Relaxed crystal structures

Zn3Sb4O6F6 (I-43m), relaxed in r2SCAN:
{"group": "I-43m", "cell": {"a": 8.166}, "sites": [["Zn", "6b", 0, 0.5, 0.5], ["Sb", "8c", 0.1608, 0.1608, 0.1608], ["O", "12e", 0.2498, 0, 0], ["F", "12d", 0.25, 0.5, 0]]}

K2ZnF4 (Pbam), relaxed in r2SCAN:
{"group": "Pbam", "cell": {"a": 6.309, "b": 10.262, "c": 3.351}, "sites": [["Zn", "2a", 0, 0, 0], ["K", "4h", 0.0675, 0.3227, 0.5], ["F", "4h", 0.1991, 0.0505, 0.5], ["F", "4g", 0.3766, 0.3266, 0]]}

ZnAlF5 (C2/c), relaxed in r2SCAN:
{"group": "C2/c", "cell": {"a": 8.154, "b": 6.135, "c": 7.081, "beta": 115.63}, "sites": [["Al", "4a", 0, 0, 0], ["Zn", "4e", 0, 0.5065, 0.25], ["F", "4e", 0, -0.0411, 0.25], ["F", "8f", -0.0155, 0.2931, 0.0167], ["F", "8f", 0.2423, 0.0265, 0.1237]]}

ZnGaF5 (C2/c), relaxed in r2SCAN:
{"group": "C2/c", "cell": {"a": 7.27, "b": 7.345, "c": 7.195, "beta": 119.96}, "sites": [["Ga", "4a", 0, 0, 0], ["Zn", "4b", 0, 0.5, 0], ["F", "4e", 0, 0.0656, 0.25], ["F", "8f", 0.2999, -0.0261, 0.1551], ["F", "8f", 0.0253, 0.2483, -0.0408]]}

ZnAlF5 (Cmcm), relaxed in r2SCAN:
{"group": "Cmcm", "cell": {"a": 3.533, "b": 9.674, "c": 9.325}, "sites": [["Zn", "4a", 0, 0, 0], ["Al", "4c", 0, 0.7081, 0.25], ["F", "4c", 0, 0.1977, 0.25], ["F", "8f", 0, 0.5733, 0.1123], ["F", "8f", 0, 0.8365, 0.1134]]}

ZnBeAlF7 (P21/m), relaxed in r2SCAN:
{"group": "P2_1/m", "cell": {"a": 5.271, "b": 6.857, "c": 6.862, "beta": 113.37}, "sites": [["Al", "2a", 0, 0, 0], ["Zn", "2c", 0, 0, 0.5], ["Be", "2e", 0.4179, 0.25, 0.3466], ["F", "4f", 0.3325, 0.0656, 0.2062], ["F", "4f", 0.8646, -0.0263, 0.2], ["F", "2e", 0.2468, 0.25, 0.4885], ["F", "2e", 0.7349, 0.25, 0.4719], ["F", "2e", 0.8943, 0.25, 0.969]]}

ZnBeAlF7 (P21/m), relaxed in r2SCAN:
{"group": "P2_1/m", "cell": {"a": 5.306, "b": 6.932, "c": 7.437, "beta": 117.46}, "sites": [["Al", "2a", 0, 0, 0], ["Zn", "2e", 0.1497, 0.25, 0.6722], ["Be", "2e", 0.4493, 0.25, 0.3577], ["F", "4f", 0.3233, 0.0691, 0.2198], ["F", "4f", 0.832, -0.0385, 0.1582], ["F", "2e", 0.3592, 0.25, 0.5272], ["F", "2e", 0.7728, 0.25, 0.4498], ["F", "2e", 0.8793, 0.25, 0.9615]]}
